Relaxed structures from a DFT study of these cases:
- solid La(C11H17)3 (C11H17 has SMILES CCc1c(C)c(C)[c-](C)c1C); molecular crystal, 2 formula units per primitive cell
- gaseous La(C11H17)3 (C11H17 has SMILES CCc1c(C)c(C)[c-](C)c1C); 2 formula units per primitive cell

They can include metastable forms, forms that only their symmetry keeps from distorting, and reference structures, such as a clean host or a free molecule. Many lattices were held, and may come from another functional.

The crystal (La(C11H17)3), relaxed in rev-vdW-DF2 with the lattice free:
{"group": "P-1", "cell": {"a": 9.959, "b": 9.962, "c": 16.016, "alpha": 89.52, "beta": 89.85, "gamma": 61.64}, "sites": [["C", "2i", 0.0117, 0.5659, 0.6133], ["C", "2i", 0.0273, 0.9669, 0.8754], ["C", "2i", 0.0307, 0.9197, 0.6743], ["C", "2i", 0.0383, 0.5756, 0.8159], ["C", "2i", 0.053, 0.0386, 0.7202], ["C", "2i", 0.0536, 0.0577, 0.8082], ["C", "2i", 0.0964, 0.4059, 0.2344], ["C", "2i", 0.1074, 0.4114, 0.3227], ["C", "2i", 0.1137, 0.1287, 0.6821], ["C", "2i", 0.1164, 0.1579, 0.8243], ["C", "2i", 0.1592, 0.1965, 0.7465], ["C", "2i", 0.16, 0.1206, 0.5922], ["C", "2i", 0.1657, 0.1784, 0.91], ["C", "2i", 0.2232, 0.4709, 0.0593], ["C", "2i", 0.2473, 0.3467, 0.2009], ["C", "2i", 0.2645, 0.3553, 0.3435], ["C", "2i", 0.2714, 0.2551, 0.7335], ["C", "2i", 0.2735, 0.7634, 0.4483], ["C", "2i", 0.2821, 0.3211, 0.1093], ["C", "2i", 0.2956, 0.9849, 0.211], ["C", "2i", 0.3272, 0.3131, 0.4305], ["C", "2i", 0.3287, 0.0538, 0.93], ["C", "2i", 0.3462, 0.8193, 0.2272], ["C", "2i", 0.3518, 0.3088, 0.2687], ["C", "2i", 0.3645, 0.815, 0.3908], ["C", "2i", 0.3913, 0.7438, 0.3059], ["C", "2i", 0.3998, 0.5802, 0.8433], ["C", "2i", 0.4026, 0.7347, 0.0721], ["C", "2i", 0.4035, 0.7054, 0.1643], ["C", "2i", 0.4185, 0.5258, 0.6418], ["C", "2i", 0.4808, 0.8026, 0.7328], ["C", "2i", 0.4852, 0.5841, 0.2915], ["C", "2i", 0.4931, 0.5604, 0.2037], ["H", "2i", 0.003, 0.6697, 0.861], ["H", "2i", 0.0044, 0.1153, 0.1509], ["H", "2i", 0.0177, 0.8402, 0.7175], ["H", "2i", 0.0327, 0.3369, 0.4312], ["H", "2i", 0.0483, 0.4622, 0.5755], ["H", "2i", 0.0626, 0.9622, 0.0798], ["H", "2i", 0.0684, 0.0346, 0.3682], ["H", "2i", 0.0866, 0.1755, 0.9577], ["H", "2i", 0.0889, 0.0937, 0.5501], ["H", "2i", 0.094, 0.4692, 0.8527], ["H", "2i", 0.0983, 0.5402, 0.0647], ["H", "2i", 0.1143, 0.5602, 0.642], ["H", "2i", 0.1272, 0.5778, 0.7759], ["H", "2i", 0.1316, 0.851, 0.6352], ["H", "2i", 0.1324, 0.9009, 0.9126], ["H", "2i", 0.1546, 0.228, 0.5701], ["H", "2i", 0.1596, 0.796, 0.4216], ["H", "2i", 0.1615, 0.2906, 0.9163], ["H", "2i", 0.2165, 0.0624, 0.2578], ["H", "2i", 0.2292, 0.2546, 0.0833], ["H", "2i", 0.2351, 0.3471, 0.6868], ["H", "2i", 0.2431, 0.0224, 0.1491], ["H", "2i", 0.25, 0.4511, 0.9922], ["H", "2i", 0.254, 0.8159, 0.5105], ["H", "2i", 0.2682, 0.4064, 0.4756], ["H", "2i", 0.2769, 0.5397, 0.0811], ["H", "2i", 0.2799, 0.0308, 0.5831], ["H", "2i", 0.2912, 0.8245, 0.0494], ["H", "2i", 0.2989, 0.2958, 0.7913], ["H", "2i", 0.305, 0.9406, 0.3848], ["H", "2i", 0.3152, 0.2146, 0.4545], ["H", "2i", 0.316, 0.6213, 0.6686], ["H", "2i", 0.3213, 0.6714, 0.8012], ["H", "2i", 0.3291, 0.5539, 0.8868], ["H", "2i", 0.3335, 0.6386, 0.4575], ["H", "2i", 0.3379, 0.9396, 0.9242], ["H", "2i", 0.3629, 0.0642, 0.994], ["H", "2i", 0.3789, 0.468, 0.5972], ["H", "2i", 0.3803, 0.1617, 0.7104], ["H", "2i", 0.3964, 0.0039, 0.2118], ["H", "2i", 0.4059, 0.2512, 0.0995], ["H", "2i", 0.4095, 0.7669, 0.697], ["H", "2i", 0.4109, 0.0602, 0.8862], ["H", "2i", 0.4315, 0.6313, 0.0355], ["H", "2i", 0.4344, 0.8289, 0.7963], ["H", "2i", 0.4497, 0.2788, 0.4331], ["H", "2i", 0.4581, 0.6289, 0.8813], ["H", "2i", 0.4626, 0.9118, 0.7046], ["H", "2i", 0.4753, 0.7853, 0.421], ["H", "2i", 0.4771, 0.5758, 0.6046], ["H", "2i", 0.4871, 0.773, 0.0555], ["La", "2i", 0.1789, 0.6448, 0.2523]]}

A free molecule (33 C, 51 H and 1 La atoms), relaxed in rev-vdW-DF2:
85
pbc="F F F"
H -0.766 -4.253 1.823
H -1.024 -2.622 1.187
H 0.544 -3.057 1.931
H 0.612 3.006 -1.055
H 1.722 1.71 -1.603
H 2.094 3.404 -1.948
H -3.501 4.325 -2.227
H -4.171 3.397 -0.859
H -4.06 2.648 -2.463
H 2.345 -0.793 -4.308
H 1.727 0.697 -3.588
H 0.601 -0.486 -4.287
H 4.179 -0.651 -2.615
H 4.539 -0.759 -0.881
H 3.729 0.674 -1.536
H -1.285 0.053 3.763
H -1.254 1.821 3.922
H -0.111 0.824 4.834
H 1.994 -0.522 4.642
H 2.659 -1.549 3.365
H 0.929 -1.631 3.771
H -4.095 -2.362 -0.724
H -3.059 -2.373 -2.162
H -2.465 -3.04 -0.631
H -4.444 -0.952 1.738
H -3.026 -0.608 2.739
H -3.098 -2.101 1.776
H 0.146 -3.381 -3.751
H -0.997 -2.038 -3.649
H -1.167 -3.433 -2.568
H 3.084 -3.841 0.446
H 2.795 -2.55 1.616
H 4.11 -2.4 0.436
H 0.627 4.25 2.083
H -0.887 3.493 2.606
H -0.55 3.711 0.882
H 4.413 0.844 2.513
H 4.376 0.746 0.748
H 4.098 -0.706 1.726
H -2.827 1.009 -3.497
H -2.586 -0.741 -3.488
H -1.188 0.351 -3.507
H -4.165 2.074 1.515
H -2.734 3.103 1.354
H -2.779 1.813 2.577
H 0.983 -4.681 0.053
H -0.563 -4.273 -0.686
H 3.492 2.573 -0.014
H 2.404 3.856 0.516
H -1.522 2.8 -2.331
H -1.666 3.524 -0.73
C -0.271 -3.426 1.288
C 1.672 2.733 -1.182
C -3.548 3.326 -1.764
C 1.521 -0.381 -3.694
C 3.786 -0.425 -1.607
C -0.619 0.928 3.858
C 1.784 -0.946 3.641
C -3.057 -2.222 -1.075
C -3.339 -1.026 1.771
C -0.441 -2.764 -3.044
C 3.075 -2.744 0.569
C -0.095 3.446 1.849
C 3.895 0.369 1.659
C -2.196 0.204 -3.086
C -3.059 2.073 1.548
C 0.261 -3.854 -0.088
C 2.429 2.811 0.153
C -2.142 2.804 -1.417
C 1.426 -1.102 -2.38
C 2.47 -1.119 -1.402
C 0.392 1.035 2.755
C 1.51 0.15 2.651
C -2.576 -0.848 -0.707
C -2.722 -0.302 0.608
C 0.496 -2.131 -2.057
C 2.158 -2.127 -0.447
C 0.606 2.12 1.861
C 2.435 0.707 1.723
C -2.236 0.219 -1.584
C -2.539 1.106 0.528
C 0.913 -2.72 -0.83
C 1.848 1.888 1.188
C -2.186 1.425 -0.813
La 0.136 -0.105 0.07

A free molecule (33 C, 51 H and 1 La atoms), relaxed in rev-vdW-DF2:
85
pbc="F F F"
H -0.675 -4.205 1.872
H -1.008 -2.619 1.162
H 0.576 -2.945 1.933
H 0.675 3.086 -1.025
H 1.716 1.744 -1.591
H 2.184 3.422 -1.899
H -3.452 4.303 -2.282
H -4.141 3.401 -0.906
H -4.037 2.632 -2.502
H 2.342 -0.594 -4.275
H 1.393 0.741 -3.614
H 0.574 -0.648 -4.356
H 4.071 -0.481 -2.743
H 4.562 -0.75 -1.063
H 3.71 0.737 -1.517
H -1.34 0.083 3.763
H -1.28 1.851 3.912
H -0.16 0.841 4.839
H 2.018 -0.566 4.644
H 2.498 -1.667 3.345
H 0.797 -1.572 3.853
H -4.09 -2.397 -0.663
H -3.079 -2.418 -2.119
H -2.454 -3.062 -0.592
H -4.447 -1.027 1.704
H -3.104 -0.527 2.743
H -3.027 -2.069 1.863
H 0.123 -3.41 -3.72
H -1.058 -2.102 -3.587
H -1.145 -3.492 -2.491
H 3.285 -3.75 0.309
H 2.834 -2.586 1.558
H 4.151 -2.209 0.435
H -0.544 3.698 0.87
H 0.652 4.242 2.051
H -0.868 3.514 2.601
H 4.429 1.001 2.37
H 4.311 0.415 0.706
H 4.066 -0.701 2.063
H -2.836 0.962 -3.501
H -2.633 -0.792 -3.473
H -1.212 0.268 -3.521
H -4.159 2.107 1.477
H -2.711 3.111 1.313
H -2.785 1.84 2.553
H 1.099 -4.632 0.127
H -0.457 -4.314 -0.64
H 3.522 2.49 0.027
H 2.49 3.81 0.576
H -1.497 2.745 -2.362
H -1.634 3.489 -0.77
C -0.216 -3.38 1.302
C 1.719 2.76 -1.15
C -3.516 3.31 -1.808
C 1.418 -0.359 -3.715
C 3.755 -0.351 -1.693
C -0.659 0.947 3.859
C 1.705 -0.975 3.664
C -3.06 -2.253 -1.035
C -3.343 -1.016 1.788
C -0.457 -2.805 -2.998
C 3.158 -2.671 0.509
C -0.082 3.444 1.837
C 3.869 0.317 1.705
C -2.217 0.149 -3.087
C -3.053 2.089 1.518
C 0.346 -3.84 -0.052
C 2.47 2.773 0.191
C -2.12 2.769 -1.45
C 1.389 -1.089 -2.402
C 2.46 -1.074 -1.452
C 0.363 1.031 2.763
C 1.469 0.13 2.676
C -2.583 -0.871 -0.691
C -2.728 -0.306 0.616
C 0.494 -2.139 -2.047
C 2.197 -2.081 -0.482
C 0.602 2.109 1.867
C 2.412 0.67 1.756
C -2.244 0.183 -1.585
C -2.54 1.1 0.515
C 0.959 -2.707 -0.828
C 1.846 1.855 1.207
C -2.185 1.398 -0.831
La 0.128 -0.12 0.078
